Relaxed surfaces of Ni7O8 (Fm-3m)

Miller indices refer to the conventional cell with roughly a = 8.3 Å. A slab's termination, or an adsorbate's site, needn't be the most stable one. Unless it was free, the lattice is the bulk crystal's, which may come from another functional.

A (100) slab (21 Ni and 24 O atoms), relaxed in r2SCAN+U with the first 15 atoms held:
45
Lattice="5.8643 0 0 0 5.8698 0 0 0 24.5512" pbc="T T F"
O 2.935 2.935 11.139
O 2.935 0 11.338
Ni 1.469 1.467 11.338
Ni 4.401 1.467 11.338
O 0.003 2.935 11.338
Ni 1.469 4.402 11.338
Ni 4.401 4.402 11.338
O 0.002 0 11.537
Ni 0 0 13.412
Ni 2.932 0 13.412
O 1.325 1.326 13.413
O 4.539 1.326 13.412
Ni 0 2.935 13.412
O 1.325 4.544 13.413
O 4.539 4.544 13.412
O 0.011 0 6.965
O 2.945 0 7.212
Ni 1.428 1.417 7.244
Ni 4.462 1.42 7.246
O 0.011 2.935 7.21
Ni 1.428 4.452 7.244
Ni 4.462 4.45 7.246
O 2.942 2.935 7.355
Ni 2.937 0 9.259
O 1.614 1.612 9.27
O 4.261 1.611 9.27
Ni 0.006 2.935 9.26
Ni 2.938 2.935 9.254
O 1.614 4.258 9.27
O 4.261 4.259 9.27
O 5.862 0 15.283
O 2.93 0 15.487
Ni 1.452 1.457 15.496
Ni 4.407 1.457 15.497
O 5.862 2.935 15.487
Ni 1.452 4.413 15.496
Ni 4.407 4.413 15.497
O 2.928 2.935 15.643
O 1.62 1.63 17.53
O 4.229 1.63 17.529
Ni 2.925 2.935 17.452
O 1.62 4.24 17.53
O 4.229 4.24 17.529
Ni 2.922 0 17.556
Ni 5.855 2.935 17.557

A (211) slab (49 Ni and 56 O atoms, net moment 8 μB), relaxed in r2SCAN+U:
105
Lattice="5.8698 0 0 0 14.3757 0 0 0 25.8263" pbc="T T F"
Ni 4.379 5.026 7.233
O 1.493 8.54 7.21
O 4.384 8.437 7.299
Ni 4.132 12.248 7.452
O 3.023 13.69 7.584
Ni 0.02 9.493 7.855
Ni 2.909 9.526 7.898
O 5.784 13.165 7.937
O 2.908 5.922 7.984
O 5.703 6.118 7.973
Ni 2.834 2.497 8.075
O 4.4 3.521 8.442
O 4.432 10.648 8.457
Ni 1.414 7.152 8.644
O 1.408 10.546 8.572
Ni 1.491 14.192 8.627
Ni 4.445 0.027 8.735
O 1.563 3.654 8.809
Ni 4.385 7.225 8.753
O 2.95 1.213 9.507
Ni 0.033 4.805 9.497
Ni 2.893 4.82 9.504
O 5.865 8.449 9.54
Ni 0.094 11.958 9.493
O 3.004 8.335 9.56
O 0.053 1.068 9.676
O 4.262 5.922 10.22
Ni 4.446 2.414 10.35
Ni 1.483 2.402 10.42
O 1.491 5.961 10.363
Ni 1.46 9.544 10.384
Ni 4.427 9.568 10.403
O 1.368 13.289 10.455
O 4.563 13.293 10.469
O 2.992 3.708 11.047
Ni 2.957 0.002 11.236
O 5.866 3.599 11.208
Ni 2.902 7.165 11.231
O 0.018 10.796 11.191
Ni 0.029 14.37 11.219
O 2.947 10.656 11.372
O 1.349 1.075 11.998
O 4.569 1.086 11.972
Ni 1.477 4.809 12.038
Ni 4.422 4.802 12.06
Ni 1.486 11.973 12.065
Ni 4.419 11.976 12.061
O 1.617 8.501 12.169
O 4.272 8.493 12.167
O 0.014 13.292 12.744
Ni 0.012 2.394 12.913
O 2.956 5.982 12.919
Ni 0.011 9.582 12.913
Ni 2.948 9.582 12.913
O 2.956 13.182 12.907
O 0.014 5.873 13.083
O 1.617 10.663 13.658
O 4.272 10.671 13.659
O 1.349 3.714 13.829
Ni 1.486 7.192 13.761
Ni 4.419 7.189 13.766
Ni 1.477 14.355 13.788
Ni 4.422 14.363 13.767
O 4.569 3.703 13.854
O 2.947 8.509 14.454
O 5.866 1.19 14.619
Ni 0.029 4.794 14.608
Ni 2.957 4.787 14.591
O 0.018 8.369 14.636
Ni 2.902 12 14.596
O 2.992 1.081 14.779
Ni 1.483 2.387 15.406
O 1.368 5.875 15.372
O 4.563 5.872 15.358
Ni 1.46 9.621 15.442
Ni 4.427 9.597 15.423
Ni 4.446 2.375 15.477
O 1.491 13.204 15.463
O 4.262 13.243 15.606
O 0.053 3.721 16.15
O 2.95 3.576 16.319
Ni 0.094 7.206 16.333
O 5.865 10.716 16.286
O 3.004 10.829 16.266
Ni 2.893 14.345 16.322
Ni 0.033 14.359 16.329
O 1.563 1.135 17.018
Ni 4.445 4.762 17.092
Ni 4.385 11.94 17.073
Ni 1.491 4.972 17.199
Ni 1.414 12.013 17.182
O 1.408 8.619 17.254
O 4.4 1.268 17.385
O 4.432 8.517 17.369
Ni 2.834 2.292 17.752
O 2.908 13.243 17.842
O 5.784 6 17.889
Ni 2.909 9.639 17.928
O 5.703 13.047 17.853
Ni 0.02 9.672 17.972
O 3.023 5.475 18.242
Ni 4.132 6.917 18.374
O 4.384 10.727 18.527
O 1.493 10.625 18.616
Ni 4.379 14.138 18.593

A (210) slab (42 Ni and 48 O atoms), relaxed in r2SCAN+U with the first 32 atoms held:
90
Lattice="8.2972 0 0 4.1447 9.2801 0 0 0 24.4476" pbc="T T F"
O 8.291 2.692 10.039
O 8.288 9.099 10.699
Ni 4.141 4.637 10.788
O 6.215 4.638 10.788
Ni 8.289 4.637 10.788
O 10.363 4.637 10.788
Ni 6.213 9.277 10.788
Ni 10.362 9.277 10.788
O 8.291 0.176 10.877
O 8.288 6.582 11.537
O 1.867 1.853 11.716
O 6.415 1.853 11.715
Ni 8.289 1.853 11.716
Ni 6.213 6.493 11.716
Ni 10.362 6.493 11.716
O 4.138 6.403 11.894
O 8.288 3.53 12.554
Ni 2.065 3.708 12.643
Ni 6.213 3.708 12.643
Ni 4.137 8.348 12.643
O 6.211 8.348 12.643
Ni 8.285 8.348 12.643
O 10.36 8.348 12.643
O 4.138 3.887 12.732
O 8.288 1.013 13.392
Ni 2.065 0.924 13.57
Ni 6.213 0.924 13.57
Ni 4.137 5.564 13.57
O 6.012 5.564 13.57
O 10.559 5.564 13.57
O 4.138 0.834 13.748
O 4.135 7.241 14.408
O 8.301 1.806 7.112
O 6.242 6.597 7.14
O 10.351 6.597 7.143
Ni 1.989 2.009 7.202
O 4.148 2.002 7.17
Ni 6.313 2.02 7.205
Ni 4.159 6.621 7.231
Ni 8.299 6.565 7.189
O 4.13 8.46 7.796
O 2.282 3.692 8.049
Ni 4.145 3.664 8.03
O 6.01 3.687 8.054
Ni 6.13 8.305 8.079
Ni 10.436 8.307 8.075
O 8.297 8.288 8.183
O 4.143 5.396 8.784
O 2.06 0.903 8.874
O 6.224 0.901 8.87
Ni 8.29 0.946 8.907
Ni 4.145 0.95 8.93
Ni 6.226 5.536 8.864
Ni 10.36 5.535 8.866
O 8.291 5.744 9.018
O 4.141 2.804 9.841
Ni 2.098 2.787 9.888
Ni 6.187 2.785 9.888
O 6.419 7.429 9.886
Ni 8.29 7.428 9.87
O 10.161 7.429 9.887
O 2.067 2.771 14.47
Ni 4.139 2.784 14.483
O 6.229 2.762 14.505
Ni 8.298 2.782 14.5
Ni 6.207 7.395 14.472
Ni 10.35 7.411 14.484
O 8.274 7.636 14.572
O 4.146 4.722 15.253
Ni 4.116 0.014 15.474
O 2.243 0.074 15.501
O 5.98 0.052 15.501
Ni 2.079 4.643 15.48
Ni 6.227 4.634 15.511
O 8.311 4.634 15.596
O 4.046 1.721 16.227
Ni 2.083 1.844 16.299
O 8.472 1.845 16.314
Ni 6.119 1.884 16.348
Ni 4.131 6.46 16.329
O 6.223 6.518 16.288
Ni 8.274 6.542 16.285
O 10.334 6.51 16.296
O 1.895 3.464 17.139
Ni 8.342 3.518 17.132
Ni 5.992 8.269 17.143
Ni 10.528 8.271 17.144
O 8.259 8.372 17.1
O 6.545 3.527 17.197
O 4.116 8.021 17.468

A (311) slab (35 Ni and 40 O atoms, net moment 0.5 μB), relaxed in r2SCAN+U with the first 27 atoms held:
75
Lattice="5.8698 0 0 -2.9349 9.7306 0 0 0 26.3012" pbc="T T F"
Ni 1.467 0.439 11.185
Ni 4.402 0.439 11.185
Ni 0 5.305 11.185
Ni 2.935 5.305 11.185
O 0 1.766 11.811
O -1.326 6.503 11.75
O 1.326 6.503 11.75
O 2.935 1.68 11.99
Ni 1.467 3.092 12.435
Ni 4.402 3.092 12.435
Ni 0 7.957 12.435
O 0 4.503 12.88
O 2.935 4.418 13.06
O -1.326 9.41 13.12
O 1.326 9.41 13.12
Ni 0 0.879 13.685
Ni 2.935 0.879 13.685
Ni -1.467 5.744 13.685
Ni 1.467 5.744 13.685
O 1.609 2.077 14.251
O 4.261 2.077 14.251
O 0 7.07 14.311
O 2.935 6.984 14.491
Ni 2.935 3.531 14.936
Ni -1.467 8.396 14.936
Ni 1.467 8.396 14.936
O 2.935 0.077 15.38
O 0 1.085 7.082
Ni 1.431 2.308 7.592
Ni 4.439 2.308 7.592
Ni 2.935 7.423 7.6
O 2.935 3.6 7.774
O 0 3.608 8.131
O -1.503 8.495 8.125
O 1.503 8.495 8.125
Ni 0 0.071 8.654
Ni 1.498 4.779 8.718
Ni 4.371 4.779 8.718
Ni 0 9.672 8.701
O 2.935 6.154 9.126
O 1.431 1.251 9.283
O 4.439 1.251 9.283
O 0 6.077 9.46
Ni -1.456 7.531 9.931
Ni 1.456 7.531 9.931
Ni 0 2.638 9.973
O 2.935 8.926 10.352
O 1.34 4.116 10.624
O 4.53 4.116 10.624
O 0 8.838 10.566
O 1.607 4.986 15.613
O 4.262 4.986 15.613
O 2.935 9.702 15.569
Ni 1.453 1.326 16.185
Ni 4.417 1.326 16.185
Ni 0 6.175 16.194
Ni 2.935 6.173 16.171
O -1.611 7.383 16.742
O 1.611 7.383 16.742
O 2.935 2.644 16.758
O 0 2.636 16.863
Ni 1.444 3.924 17.494
Ni 4.426 3.924 17.494
Ni 2.935 8.832 17.577
O 2.935 5.319 17.853
O 1.388 0.591 18.064
O 4.482 0.591 18.064
O 0 5.45 18.107
Ni 2.935 1.666 18.612
Ni 0 1.753 18.632
Ni -1.536 6.57 18.6
Ni 1.536 6.57 18.6
O 1.505 2.784 19.134
O 4.364 2.784 19.134
O 2.935 7.689 19.187
